Relaxed structures: I4/mmm Hf3Te2(001) on Fm-3m LaH2(110)

10 cells of Hf3Te2(001) on 6 of LaH2(110), with [130] along [001]; the film is strained by +3.0% and −2.9% in the plane and +0.3% along its normal. The learned potential PET-MAD placed the film on the substrate, for up to three pairs of terminations. DFT then relaxed up to 6 Å on each side of the interface, with the rest of the substrate held and the rest of the film rigid, and the same atoms of each slab alone.

The interface (72 H, 60 Hf, 36 La and 40 Te atoms), relaxed in r2SCAN+rVV10:
208
Lattice="0 11.3015 0 -11.9871 0 0 0 0 40.96" pbc="T T F"
H -7.99 1.511 6.523
H -3.995 1.511 6.523
H 0.001 1.511 6.523
H -7.994 4.144 6.527
H -3.998 4.144 6.527
H -0.003 4.144 6.527
H -7.99 7.161 6.523
H -3.995 7.161 6.523
H 0.001 7.161 6.523
H -7.994 9.795 6.527
H -3.998 9.795 6.527
H -0.003 9.795 6.527
La -9.986 2.832 6.759
La -5.99 2.832 6.759
La -1.995 2.832 6.759
La -9.986 8.483 6.759
La -5.99 8.483 6.759
La -1.995 8.483 6.759
La -7.995 0.003 8.498
La -3.999 0.003 8.498
La -0.003 0.003 8.498
H -9.998 1.391 8.548
H -6.002 1.391 8.548
H -2.006 1.391 8.548
H -9.994 4.267 8.547
H -5.999 4.267 8.547
H -2.003 4.267 8.547
La -7.995 5.653 8.498
La -3.999 5.653 8.498
La -0.003 5.653 8.498
H -9.998 7.042 8.548
H -6.002 7.042 8.548
H -2.006 7.042 8.548
H -9.994 9.918 8.547
H -5.999 9.918 8.547
H -2.003 9.918 8.547
H -7.994 1.398 10.544
H -3.999 1.398 10.544
H -0.003 1.398 10.544
La -9.989 2.827 10.539
La -5.994 2.827 10.539
La -1.998 2.827 10.539
H -7.996 4.256 10.545
H -4.001 4.256 10.545
H -0.005 4.256 10.545
H -7.994 7.049 10.544
H -3.999 7.049 10.544
H -0.003 7.049 10.544
La -9.989 8.478 10.539
La -5.994 8.478 10.539
La -1.998 8.478 10.539
H -7.996 9.907 10.545
H -4.001 9.907 10.545
H -0.005 9.907 10.545
La -7.994 0.001 12.513
La -3.985 0.006 12.498
H -9.993 1.403 12.52
H -5.995 1.406 12.518
H -1.994 1.418 12.513
H -9.988 4.258 12.526
H -5.995 4.266 12.514
H -2.001 4.273 12.53
La -11.978 5.649 12.51
La -7.99 5.652 12.49
La -4.008 5.657 12.509
H -9.989 7.037 12.514
H -5.996 7.049 12.525
H -1.996 7.034 12.53
H -9.99 9.897 12.517
H -5.991 9.904 12.522
H -2.002 9.888 12.514
La -0.011 11.299 12.495
H -11.984 1.417 14.526
H -8 1.423 14.547
H -3.998 1.492 14.466
La -9.999 2.836 14.511
La -1.982 2.846 14.508
La -6.006 2.855 14.496
La -9.981 8.449 14.495
La -5.981 8.468 14.512
La -2.016 8.461 14.51
H -0.001 9.811 14.46
H -7.983 9.873 14.541
H -3.999 9.9 14.538
H -11.985 4.284 14.645
H -8.004 4.272 14.59
H -3.997 4.269 14.621
H -7.98 7.035 14.586
H -4 7.02 14.643
H -0.002 7.034 14.629
H -10.017 4.44 16.237
H -1.977 4.468 16.221
H -2.022 6.832 16.213
H -10.011 1.25 16.279
H -6.035 1.322 16.299
H -6.015 4.38 16.318
H -9.981 6.918 16.314
H -5.97 6.88 16.254
H -9.956 9.968 16.314
H -5.96 10.055 16.279
La -3.999 0.111 16.385
H -1.943 1.335 16.354
H -2.05 9.979 16.351
La -11.982 11.21 16.359
La -7.991 11.29 16.509
La -7.993 5.659 16.562
La -4.015 5.588 16.691
La -11.978 5.709 16.709
Te -4.946 2.761 19.218
Te -11.027 8.41 19.227
Te -8.599 1.656 19.287
Te -1.393 3.897 19.288
Te -9.791 5.042 19.305
Te -6.181 6.132 19.308
Te -2.588 7.274 19.294
Te -7.383 9.52 19.269
Te -0.216 0.536 19.42
Te -3.771 10.631 19.413
Hf -6.196 0.514 20.643
Hf -9.778 10.655 20.647
Hf -2.606 1.652 20.696
Hf -10.972 2.782 20.679
Hf -7.363 3.866 20.66
Hf -3.783 5.006 20.697
Hf -0.202 6.162 20.702
Hf -8.61 7.308 20.663
Hf -5.007 8.393 20.676
Hf -1.384 9.52 20.698
Hf -8.578 1.622 22.323
Hf -4.988 2.751 22.317
Hf -1.378 3.89 22.334
Hf -9.764 5.028 22.327
Hf -6.207 6.144 22.327
Hf -2.612 7.281 22.334
Hf -10.988 8.421 22.32
Hf -7.397 9.551 22.32
Hf -0.182 0.498 22.358
Hf -3.807 10.675 22.356
Hf -6.19 0.501 24.039
Hf -2.594 1.631 24.039
Hf -10.985 2.761 24.039
Hf -7.388 3.891 24.039
Hf -3.792 5.021 24.039
Hf -0.196 6.151 24.039
Hf -8.587 7.281 24.039
Hf -4.991 8.412 24.039
Hf -1.395 9.542 24.039
Hf -9.786 10.672 24.039
Te -0.199 0.5 25.357
Te -8.59 1.63 25.357
Te -4.994 2.76 25.357
Te -1.397 3.89 25.357
Te -9.788 5.02 25.357
Te -6.192 6.15 25.357
Te -2.596 7.281 25.357
Te -10.987 8.411 25.357
Te -7.391 9.541 25.357
Te -3.795 10.671 25.357
Te -6.192 0.5 28.461
Te -2.596 1.63 28.461
Te -10.987 2.76 28.461
Te -7.391 3.89 28.461
Te -3.795 5.02 28.461
Te -0.199 6.15 28.461
Te -8.59 7.281 28.461
Te -4.993 8.411 28.461
Te -1.397 9.541 28.461
Te -9.788 10.671 28.461
Hf -0.196 0.499 29.779
Hf -8.587 1.629 29.779
Hf -4.991 2.759 29.779
Hf -1.395 3.889 29.779
Hf -9.786 5.019 29.779
Hf -6.189 6.15 29.779
Hf -2.593 7.28 29.779
Hf -10.984 8.41 29.779
Hf -7.388 9.54 29.779
Hf -3.792 10.67 29.779
Hf -6.187 0.498 31.478
Hf -2.591 1.628 31.478
Hf -10.982 2.758 31.478
Hf -7.385 3.888 31.478
Hf -3.789 5.019 31.478
Hf -0.193 6.149 31.478
Hf -8.584 7.279 31.478
Hf -4.988 8.409 31.478
Hf -1.392 9.539 31.478
Hf -9.783 10.669 31.478
Hf -0.194 0.499 33.161
Hf -8.585 1.629 33.161
Hf -4.989 2.759 33.161
Hf -1.393 3.889 33.161
Hf -9.784 5.02 33.161
Hf -6.188 6.15 33.161
Hf -2.591 7.28 33.161
Hf -10.982 8.41 33.161
Hf -7.386 9.54 33.161
Hf -3.79 10.67 33.161
Te -6.186 0.498 34.484
Te -2.59 1.628 34.484
Te -10.981 2.759 34.484
Te -7.385 3.889 34.484
Te -3.789 5.019 34.484
Te -0.193 6.149 34.484
Te -8.584 7.279 34.484
Te -4.988 8.409 34.484
Te -1.392 9.54 34.484
Te -9.783 10.67 34.484

The strained slab of I4/mmm Hf3Te2(001) alone (60 Hf and 40 Te atoms), relaxed in r2SCAN+rVV10:
100
Lattice="0 11.3015 0 -11.9871 0 0 0 0 28.8" pbc="T T F"
Te -0.2 0.504 6.789
Te -8.591 1.634 6.789
Te -4.995 2.764 6.789
Te -1.399 3.894 6.789
Te -9.79 5.024 6.789
Te -6.194 6.154 6.789
Te -2.598 7.285 6.789
Te -10.989 8.415 6.789
Te -7.393 9.545 6.789
Te -3.796 10.675 6.789
Hf -6.194 0.504 8.116
Hf -2.598 1.634 8.116
Hf -10.988 2.764 8.116
Hf -7.392 3.894 8.116
Hf -3.796 5.024 8.116
Hf -0.2 6.154 8.116
Hf -8.591 7.285 8.116
Hf -4.995 8.415 8.116
Hf -1.399 9.545 8.116
Hf -9.79 10.675 8.116
Hf -0.2 0.504 9.817
Hf -8.591 1.634 9.817
Hf -4.995 2.764 9.817
Hf -1.399 3.894 9.817
Hf -9.79 5.024 9.817
Hf -6.194 6.155 9.817
Hf -2.598 7.285 9.817
Hf -10.988 8.415 9.817
Hf -7.392 9.545 9.817
Hf -3.796 10.675 9.817
Hf -6.194 0.504 11.53
Hf -2.598 1.634 11.53
Hf -10.989 2.764 11.53
Hf -7.393 3.894 11.53
Hf -3.797 5.024 11.53
Hf -0.201 6.155 11.53
Hf -8.591 7.285 11.53
Hf -4.995 8.415 11.53
Hf -1.399 9.545 11.53
Hf -9.79 10.675 11.53
Te -0.203 0.503 12.848
Te -8.594 1.633 12.848
Te -4.998 2.763 12.848
Te -1.402 3.893 12.848
Te -9.793 5.024 12.848
Te -6.197 6.154 12.848
Te -2.6 7.284 12.848
Te -10.992 8.414 12.848
Te -7.395 9.544 12.848
Te -3.799 10.674 12.848
Te -6.197 0.503 15.952
Te -2.6 1.633 15.952
Te -10.992 2.763 15.952
Te -7.395 3.893 15.952
Te -3.799 5.024 15.952
Te -0.203 6.154 15.952
Te -8.594 7.284 15.952
Te -4.998 8.414 15.952
Te -1.402 9.544 15.952
Te -9.793 10.674 15.952
Hf -0.2 0.502 17.271
Hf -8.591 1.632 17.271
Hf -4.995 2.763 17.271
Hf -1.399 3.893 17.271
Hf -9.79 5.023 17.271
Hf -6.194 6.153 17.271
Hf -2.598 7.283 17.271
Hf -10.989 8.413 17.271
Hf -7.392 9.543 17.271
Hf -3.796 10.674 17.271
Hf -6.191 0.501 18.969
Hf -2.595 1.631 18.969
Hf -10.986 2.762 18.969
Hf -7.39 3.892 18.969
Hf -3.794 5.022 18.969
Hf -0.198 6.152 18.969
Hf -8.589 7.282 18.969
Hf -4.992 8.412 18.969
Hf -1.396 9.543 18.969
Hf -9.787 10.673 18.969
Hf -0.198 0.502 20.652
Hf -8.589 1.632 20.652
Hf -4.993 2.763 20.652
Hf -1.397 3.893 20.652
Hf -9.788 5.023 20.652
Hf -6.192 6.153 20.652
Hf -2.596 7.283 20.652
Hf -10.987 8.413 20.652
Hf -7.391 9.543 20.652
Hf -3.794 10.674 20.652
Te -6.191 0.502 21.976
Te -2.595 1.632 21.976
Te -10.986 2.762 21.976
Te -7.39 3.892 21.976
Te -3.793 5.022 21.976
Te -0.197 6.152 21.976
Te -8.588 7.282 21.976
Te -4.992 8.413 21.976
Te -1.396 9.543 21.976
Te -9.787 10.673 21.976
